Relaxed point defects in NbB (Cmcm)

Each is one defect in a periodic cell, named by the atoms that it adds and removes. Nearby atoms may have rearranged, and its site needn't be the most stable one. Unless it was free, the lattice is the bulk crystal's, which may come from another functional.

Lu in place of one Nb atom (B30LuNb29), relaxed in r2SCAN:
60
Lattice="0 8.744 -3.166 8.2485 4.372 0 0 0 -9.4979" pbc="T T T"
B 1.666 8.208 -11.873
Nb 3.308 10.013 -11.872
Nb 1.667 3.121 -10.303
B 0 4.894 -10.29
B 3.3 4.883 -10.29
Nb 0.001 7.469 -10.287
Nb 3.31 7.468 -10.288
Nb 6.582 7.493 -10.303
B 1.675 9.229 -10.269
B 4.95 9.255 -10.286
Lu 0 1.315 -8.706
B 6.58 3.837 -8.707
B 0 3.914 -8.707
B 3.302 3.861 -8.707
Nb 4.94 5.644 -8.706
Nb 1.653 5.65 -8.706
B 1.656 8.233 -8.705
B 4.947 8.236 -8.705
Nb 3.302 10.015 -8.703
Nb 6.596 10.022 -8.705
Nb 1.668 3.122 -7.11
Nb 4.939 3.096 -7.121
B 0 4.895 -7.125
B 3.3 4.884 -7.123
B 6.574 4.856 -7.102
Nb 0.003 7.478 -7.122
Nb 3.304 7.474 -7.123
Nb 6.581 7.495 -7.11
B 1.658 9.251 -7.123
B 4.949 9.259 -7.124
Nb -0.001 1.269 -5.536
B 0 3.864 -5.537
B 3.299 3.862 -5.539
B 6.593 3.86 -5.537
Nb 1.649 5.643 -5.539
Nb 4.943 5.641 -5.537
B 1.656 8.231 -5.542
B 4.948 8.234 -5.541
Nb 3.303 10.012 -5.543
Nb 6.597 10.014 -5.54
Nb 1.654 3.102 -3.958
Nb 4.948 3.1 -3.957
B 0 4.881 -3.956
B 3.298 4.878 -3.957
B 6.591 4.878 -3.958
Nb -0.001 7.466 -3.962
Nb 3.309 7.465 -3.96
Nb 6.597 7.474 -3.958
B 1.675 9.228 -3.977
B 4.951 9.249 -3.959
B -0.001 3.864 -2.378
B 3.3 3.861 -2.376
B 6.593 3.858 -2.377
Nb 1.653 5.642 -2.377
Nb 4.945 5.639 -2.378
Nb 8.248 5.64 -2.378
B 4.946 8.23 -2.376
Nb 6.593 10.015 -2.376
Nb 4.94 3.095 -0.794
B 6.574 4.856 -0.811
